Relaxed structures from a DFT study of these cases:
- trichloro(cyclopentadienyl)hafnium adsorbed on a full inhibitor layer of acetylacetone (enol) (bound by Hacac → C5H7O2* + ½ H2; 2.5 per nm²) on bare Ru(0001)
- the reaction HfCpCl3 → C5H4Cl3Hf* + H* (by C-H scission; HfCpCl3 = trichloro(cyclopentadienyl)hafnium) at a full inhibitor layer of acetylacetone (enol) (bound by Hacac → C5H7O2* + ½ H2; 2.5 per nm²) on bare Ru(0001)
- the reaction [C5H6O2]H* + HfCpCl3 → [C5H6O2]Hf(C5H5)Cl2* + HCl (HfCpCl3 = trichloro(cyclopentadienyl)hafnium) at a full inhibitor layer of acetylacetone (enol) (bound by Hacac → C5H7O2* + ½ H2; 2.5 per nm²) on bare Ru(0001)
- the reaction HfCpCl3 → Hf(C5H5)Cl2* + Cl* (HfCpCl3 = trichloro(cyclopentadienyl)hafnium) at a full inhibitor layer of acetylacetone (enol) (bound by Hacac → C5H7O2* + ½ H2; 2.5 per nm²) on bare Ru(0001)
- trichloro(cyclopentadienyl)hafnium adsorbed on a full inhibitor layer of acetylacetone (enol) (bound by Hacac → C5H7O2* + ½ H2; 2.5 per nm²), less one molecule per cell, on bare Ru(0001)
- the reaction HfCpCl3 → Hf(C5H5)Cl2* + Cl* (HfCpCl3 = trichloro(cyclopentadienyl)hafnium) at a full inhibitor layer of acetylacetone (enol) (bound by Hacac → C5H7O2* + ½ H2; 2.5 per nm²), less one molecule per cell, on bare Ru(0001)

They can include metastable forms and reference structures, such as a clean host or a free molecule. Learned potentials proposed many of the starting structures, and made any amorphous part.

A slab (C15H21O6Ru100), relaxed in r2SCAN+rVV10 with the first 50 atoms held:
142
Lattice="13.485 0 0 -6.7425 11.6784 0 0 0 25" pbc="T T F"
Ru 0 1.557 6
Ru 2.697 1.557 6
Ru 5.394 1.557 6
Ru 8.091 1.557 6
Ru 10.788 1.557 6
Ru -1.349 3.893 6
Ru 1.348 3.893 6
Ru 4.045 3.893 6
Ru 6.742 3.893 6
Ru 9.439 3.893 6
Ru -2.697 6.229 6
Ru 0 6.229 6
Ru 2.697 6.229 6
Ru 5.394 6.229 6
Ru 8.091 6.229 6
Ru -4.046 8.564 6
Ru -1.349 8.564 6
Ru 1.348 8.564 6
Ru 4.045 8.564 6
Ru 6.742 8.564 6
Ru -5.394 10.9 6
Ru -2.697 10.9 6
Ru 0 10.9 6
Ru 2.697 10.9 6
Ru 5.394 10.9 6
Ru 1.348 0.779 8.126
Ru 4.045 0.779 8.126
Ru 6.742 0.779 8.126
Ru 9.439 0.779 8.126
Ru 12.136 0.779 8.126
Ru 0 3.114 8.126
Ru 2.697 3.114 8.126
Ru 5.394 3.114 8.126
Ru 8.091 3.114 8.126
Ru 10.788 3.114 8.126
Ru -1.349 5.45 8.126
Ru 1.348 5.45 8.126
Ru 4.045 5.45 8.126
Ru 6.742 5.45 8.126
Ru 9.439 5.45 8.126
Ru -2.697 7.786 8.126
Ru 0 7.786 8.126
Ru 2.697 7.786 8.126
Ru 5.394 7.786 8.126
Ru 8.091 7.786 8.126
Ru -4.046 10.121 8.126
Ru -1.349 10.121 8.126
Ru 1.348 10.121 8.126
Ru 4.045 10.121 8.126
Ru 6.742 10.121 8.126
Ru 8.09 1.561 10.234
Ru 10.782 1.562 10.239
Ru 4.044 3.893 10.244
Ru 6.743 3.891 10.249
Ru 2.703 6.215 10.249
Ru 5.396 6.226 10.242
Ru -1.353 8.571 10.248
Ru 1.341 8.566 10.248
Ru -2.695 10.905 10.247
Ru 2.698 10.9 10.209
Ru 0.007 1.553 10.256
Ru 2.693 1.556 10.253
Ru 5.391 1.556 10.259
Ru -1.362 3.885 10.251
Ru 1.354 3.899 10.253
Ru 9.445 3.896 10.256
Ru -2.709 6.227 10.251
Ru 0.009 6.221 10.252
Ru 8.093 6.238 10.266
Ru 4.048 8.549 10.266
Ru -4.048 8.56 10.254
Ru 6.743 8.568 10.28
Ru -5.396 10.904 10.251
Ru -0.001 10.9 10.254
Ru 5.404 10.899 10.27
Ru 1.357 0.808 12.29
Ru 4.049 0.8 12.296
Ru 6.71 0.796 12.294
Ru 9.409 0.751 12.322
Ru 12.153 0.811 12.326
Ru 0.032 3.103 12.287
Ru 2.705 3.068 12.288
Ru 5.413 3.069 12.285
Ru 8.066 3.107 12.278
Ru -1.34 5.424 12.271
Ru 6.753 5.4 12.282
Ru -2.653 7.783 12.295
Ru -0.017 7.818 12.265
Ru 2.666 7.796 12.288
Ru 5.378 7.765 12.321
Ru 1.312 10.125 12.303
Ru 4.05 10.109 12.305
Ru 6.729 10.149 12.316
Ru -4.016 10.156 12.306
Ru -1.314 10.151 12.279
Ru 10.799 3.074 12.351
Ru 4.09 5.379 12.443
Ru 9.465 5.412 12.362
Ru 1.292 5.473 12.367
Ru 8.074 7.814 12.4
C 2.842 10.97 14.031
H 3.812 10.367 14.196
H 11.873 0.766 14.298
C 10.95 1.415 14.352
C 4.806 5.861 14.44
C 2.324 6.333 14.445
O 2.583 7.641 14.391
O -2.767 7.719 14.402
H 6.743 10.65 14.411
C 9.705 0.654 14.513
C 3.452 5.42 14.528
C 9.752 5.544 14.519
C 0.993 5.847 14.532
C -3.864 6.963 14.454
O 5.051 7.263 14.503
C 8.225 9.037 14.456
H -3.346 9.109 14.55
O -4.1 9.806 14.471
H 2.002 10.43 14.501
H 6.859 5.139 14.593
C 8.338 7.628 14.563
H 4.112 7.656 14.576
H -0.19 2.665 14.827
H -2.751 5.217 14.848
H 0.235 6.578 14.806
H 3.261 4.434 14.939
H 0.875 4.871 14.988
H 8.952 4.995 15.005
H 7.507 7.092 14.997
C 7.06 9.775 15.026
C 5.889 5.076 15.114
H 5.627 4.018 15.15
H 6.214 9.112 15.184
O 8.737 1.117 15.307
C 11.162 2.534 15.258
C -0.93 2.998 15.564
H 9.089 2.003 15.653
H -0.92 4.083 15.65
O 10.222 3.023 15.922
H 7.372 10.226 15.975
H 6.042 5.453 16.133
H -0.654 2.594 16.544
